Relaxed structures: I4/mmm La2O2Te(103) on F-43m LuNiSb(110)

3 cells of La2O2Te(103) on 4 of LuNiSb(110), with [33-1] along [1-1-1]; the film is strained by +0.5% and −2.5% in the plane and +1.1% along its normal. The learned potential PET-MAD placed the film on the substrate, for up to three pairs of terminations. DFT then relaxed up to 6 Å on each side of the interface, with the rest of the substrate held and the rest of the film rigid, and the same atoms of each slab alone.

The interface (42 La, 44 Lu, 44 Ni, 42 O, 44 Sb and 21 Te atoms), relaxed in r2SCAN+rVV10:
237
Lattice="8.7661 6.1986 0 -8.7661 6.1986 0 0 0 57.6" pbc="T T F"
Sb -4.384 3.116 6.841
Sb -0.001 3.116 6.841
Sb 4.383 3.116 6.841
Sb -0.001 9.315 6.841
Lu 0 0.015 6.928
Lu -4.383 6.213 6.928
Lu 0 6.213 6.928
Lu 4.383 6.213 6.928
Ni -2.191 4.602 7.078
Ni 2.192 4.602 7.078
Ni -2.191 10.8 7.078
Ni 2.192 10.8 7.078
Ni 0 1.529 9.132
Lu -2.192 3.095 9.107
Lu 2.191 3.095 9.107
Sb -6.575 6.21 9.118
Sb -2.192 6.21 9.118
Sb 2.191 6.21 9.118
Sb 6.574 6.21 9.118
Ni -4.383 7.728 9.132
Ni 0 7.728 9.132
Ni 4.383 7.728 9.132
Lu -2.192 9.293 9.107
Lu 2.191 9.293 9.107
Sb 0 3.094 11.316
Ni -6.575 4.648 11.311
Ni -2.192 4.648 11.311
Ni 2.191 4.648 11.311
Ni 6.574 4.648 11.311
Lu -4.383 6.194 11.318
Lu 0 6.194 11.318
Lu 4.383 6.194 11.318
Sb -4.383 9.293 11.316
Sb 0 9.293 11.316
Sb 4.383 9.293 11.316
Lu 0 12.393 11.318
Ni 0 1.55 13.502
Lu -2.192 3.099 13.502
Lu 2.192 3.099 13.502
Sb -6.575 6.199 13.502
Sb -2.191 6.199 13.502
Sb 2.192 6.199 13.502
Sb 6.575 6.199 13.502
Ni -4.383 7.748 13.502
Ni 0 7.748 13.502
Ni 4.383 7.748 13.502
Lu -2.192 9.298 13.502
Lu 2.191 9.298 13.502
Lu 0 0 15.693
Sb -4.383 3.099 15.693
Sb 0 3.099 15.693
Sb 4.383 3.099 15.693
Ni -6.575 4.649 15.693
Ni -2.192 4.649 15.693
Ni 2.191 4.649 15.693
Ni 6.575 4.649 15.693
Lu -4.383 6.199 15.693
Lu 0 6.199 15.693
Lu 4.383 6.199 15.693
Sb 0 9.298 15.693
Ni 0 1.55 17.885
Lu -2.192 3.099 17.885
Lu 2.192 3.099 17.885
Sb -6.575 6.199 17.885
Sb -2.191 6.199 17.885
Sb 2.192 6.199 17.885
Sb 6.575 6.199 17.885
Ni -4.383 7.748 17.885
Ni 0 7.748 17.885
Ni 4.383 7.748 17.885
Lu -2.192 9.298 17.885
Lu 2.191 9.298 17.885
Lu 0 0 20.076
Sb -4.383 3.099 20.076
Sb 0 3.099 20.076
Sb 4.383 3.099 20.076
Ni -6.575 4.649 20.076
Ni -2.192 4.649 20.076
Ni 2.191 4.649 20.076
Ni 6.575 4.649 20.076
Lu -4.383 6.199 20.076
Lu 0 6.199 20.076
Lu 4.383 6.199 20.076
Sb 0 9.298 20.076
Ni 0 1.55 22.268
Lu -2.192 3.099 22.268
Lu 2.192 3.099 22.268
Sb -6.575 6.199 22.268
Sb -2.191 6.199 22.268
Sb 2.192 6.199 22.268
Sb 6.575 6.199 22.268
Ni -4.383 7.748 22.268
Ni 0 7.748 22.268
Ni 4.383 7.748 22.268
Lu -2.192 9.298 22.268
Lu 2.191 9.298 22.268
Sb -0.002 3.099 24.434
Ni -2.202 4.666 24.434
Ni 2.195 4.657 24.434
Ni 6.583 4.657 24.444
Sb -4.369 9.295 24.44
Sb 0.013 9.296 24.445
Sb 4.364 9.295 24.432
Ni -6.573 4.656 24.455
Lu -4.385 6.196 24.475
Lu -0.002 6.192 24.463
Lu 4.39 6.186 24.462
Lu 0.001 12.389 24.47
Ni -0.007 1.526 26.611
Lu -2.236 3.103 26.57
Lu 2.211 3.091 26.593
Ni -4.368 7.714 26.65
Ni 0.003 7.738 26.597
Ni 4.39 7.707 26.604
Lu -2.162 9.317 26.629
Sb -6.576 6.221 26.693
Sb 2.192 6.236 26.652
Sb 6.586 6.234 26.685
Sb -2.194 6.258 26.684
Lu 2.204 9.304 26.667
Sb -0.088 3.217 28.625
Ni 2.219 4.543 28.593
Ni -2.254 4.687 28.692
Ni 6.588 4.668 28.73
Ni 2.206 10.786 28.695
Sb -4.325 3.104 28.84
Sb 4.421 3.183 28.758
Lu 0.028 6.164 28.932
Lu 4.377 6.187 28.908
Sb 0.003 9.285 28.853
Lu 0.044 0.126 28.986
Lu -4.433 6.26 28.961
O 0.28 0.901 30.941
O 0.3 5.688 30.975
La 1.158 3.373 31.544
O 0.341 9.695 31.826
La -1.973 5.45 31.941
Te 3.938 5.584 31.888
Te -4.771 7.411 31.9
La 6.743 7.534 31.916
La -1.969 9.653 31.878
La 1.155 7.654 32.098
La -7.562 5.442 32.33
Te -4.77 3.46 32.366
O -0.929 3.369 32.534
O -1.136 7.52 32.691
O 7.578 5.544 32.775
O 6.336 7.587 34.243
O -2.498 9.622 34.215
O -2.385 5.461 34.262
Te 1.25 5.503 34.907
Te 1.257 1.373 34.968
La -1.537 3.407 35.033
La 4.031 3.425 34.963
La -4.661 5.468 35.019
La -1.586 7.576 35.043
La 4.059 7.593 34.998
La 7.149 5.484 35.079
Te 1.21 9.624 35.189
O -3.759 3.424 35.845
O 4.909 5.485 35.767
O -3.83 7.575 35.774
O 3.551 3.43 37.313
O -5.215 5.496 37.313
O 3.551 7.562 37.313
La 1.302 3.439 38.011
La -7.464 5.505 38.011
La 1.302 7.571 38.011
Te -1.526 1.367 38.059
La -4.348 3.426 38.122
Te -1.526 5.5 38.059
La 4.418 5.492 38.122
La -4.348 7.559 38.122
Te -1.526 9.632 38.059
O 2.164 5.497 38.819
O -6.602 7.563 38.819
O 2.164 9.629 38.819
O 0.797 3.43 40.337
O 0.797 7.562 40.337
O 0.797 11.694 40.337
La -1.452 3.439 41.034
La 7.314 5.505 41.034
La -1.452 7.571 41.034
La 1.664 1.36 41.146
Te 4.486 3.434 41.082
Te -4.28 5.5 41.082
La 1.664 5.492 41.146
Te 4.486 7.566 41.082
La 1.664 9.625 41.146
O -0.59 1.364 41.843
O -0.59 5.497 41.843
O -0.59 9.629 41.843
O -1.957 3.43 43.36
O 6.809 5.496 43.36
O -1.957 7.562 43.36
La -4.206 3.439 44.057
Te 1.732 3.434 44.106
Te -7.034 5.5 44.106
La 4.56 5.505 44.057
La -4.206 7.571 44.057
Te 1.732 7.566 44.106
La -1.09 1.36 44.169
La -1.09 5.492 44.169
La -1.09 9.625 44.169
O -3.344 5.497 44.866
O 5.422 7.563 44.866
O -3.344 9.629 44.866
O -4.696 3.434 46.364
O 4.071 5.5 46.364
O -4.696 7.566 46.364
La 1.829 1.369 47.014
La 1.829 5.501 47.014
La 1.829 9.633 47.014
Te -0.999 3.43 47.145
Te 7.768 5.496 47.145
Te -0.999 7.562 47.145
La -3.802 5.5 47.2
La 4.964 7.566 47.2
La -3.802 9.632 47.2
O 2.676 3.433 47.836
O -6.091 5.499 47.836
O 2.676 7.565 47.836
O 1.365 1.368 49.366
O 1.365 5.501 49.366
O 1.365 9.633 49.366
La -0.841 1.373 50.113
Te -3.751 3.439 50.119
La 2.267 3.434 50.106
La -6.499 5.5 50.106
La -0.841 5.505 50.113
Te 5.015 5.505 50.119
Te -3.751 7.571 50.119
La 2.267 7.566 50.106
La -0.841 9.638 50.113
O 0.024 3.433 50.809
O 0.024 7.566 50.809
O 0.024 11.698 50.809

The strained slab of I4/mmm La2O2Te(103) alone (42 La, 42 O and 21 Te atoms), relaxed in r2SCAN+rVV10:
105
Lattice="8.7661 6.1986 0 -8.7661 6.1986 0 0 0 33.6" pbc="T T F"
O 0.282 1.374 7.041
O 0.281 5.507 7.041
O 0.281 9.639 7.041
La 1.156 3.444 7.734
La -7.611 5.51 7.734
La 1.156 7.576 7.734
Te -4.712 3.441 7.754
La -1.957 5.507 7.768
Te 4.055 5.508 7.754
Te -4.712 7.574 7.754
La 6.809 7.574 7.768
La -1.957 9.64 7.768
O -1.056 3.441 8.493
O 7.71 5.507 8.493
O -1.056 7.573 8.494
O -2.38 5.506 10.041
O 6.386 7.573 10.041
O -2.38 9.639 10.041
Te 1.278 1.373 10.726
La 4.094 3.44 10.683
La -4.672 5.506 10.683
Te 1.279 5.506 10.727
La 4.094 7.572 10.683
Te 1.279 9.638 10.727
La -1.531 3.44 10.854
La 7.235 5.506 10.854
La -1.531 7.573 10.854
O -3.784 3.439 11.524
O 4.982 5.506 11.524
O -3.784 7.572 11.524
O 3.611 3.439 13.027
O -5.155 5.506 13.027
O 3.612 7.572 13.027
La 1.363 3.449 13.724
La -7.404 5.515 13.724
La 1.363 7.581 13.724
Te -1.466 1.377 13.773
La -4.288 3.436 13.836
Te -1.466 5.51 13.773
La 4.479 5.502 13.836
La -4.288 7.569 13.836
Te -1.466 9.642 13.773
O 2.224 5.507 14.533
O -6.542 7.573 14.533
O 2.224 9.639 14.533
O 0.858 3.439 16.051
O 0.857 7.572 16.051
O 0.857 11.704 16.051
La -1.391 3.449 16.748
La 7.375 5.515 16.748
La -1.392 7.581 16.748
Te 4.546 3.444 16.796
Te -4.22 5.51 16.796
Te 4.546 7.576 16.796
La 1.724 1.37 16.859
La 1.724 5.502 16.859
La 1.725 9.635 16.859
O -0.53 1.374 17.556
O -0.53 5.507 17.556
O -0.53 9.639 17.556
O -1.897 3.439 19.074
O 6.87 5.506 19.074
O -1.897 7.572 19.074
La -4.146 3.449 19.771
Te 1.792 3.444 19.819
Te -6.974 5.51 19.819
La 4.621 5.515 19.771
La -4.146 7.581 19.771
Te 1.792 7.576 19.819
La -1.029 1.37 19.883
La -1.03 5.502 19.883
La -1.03 9.635 19.883
O -3.284 5.507 20.58
O 5.483 7.573 20.58
O -3.284 9.639 20.58
O -4.635 3.444 22.078
O 4.131 5.51 22.078
O -4.635 7.576 22.078
La 1.889 1.379 22.728
La 1.889 5.511 22.728
La 1.889 9.643 22.728
Te -0.938 3.44 22.859
La -3.741 5.51 22.913
Te -0.938 7.572 22.859
La 5.025 7.576 22.913
La -3.741 9.642 22.913
Te -0.938 11.705 22.859
O 2.736 3.443 23.55
O -6.03 5.509 23.55
O 2.736 7.575 23.55
O 1.425 1.378 25.08
O 1.426 5.511 25.08
O 1.425 9.643 25.08
La -0.78 1.383 25.827
Te -3.691 3.449 25.833
La 2.327 3.444 25.819
La -6.439 5.51 25.819
La -0.78 5.515 25.827
Te 5.076 5.515 25.833
Te -3.691 7.581 25.833
La 2.327 7.576 25.819
La -0.781 9.648 25.827
O 0.084 3.443 26.523
O 0.084 7.576 26.523
O 0.084 11.708 26.523
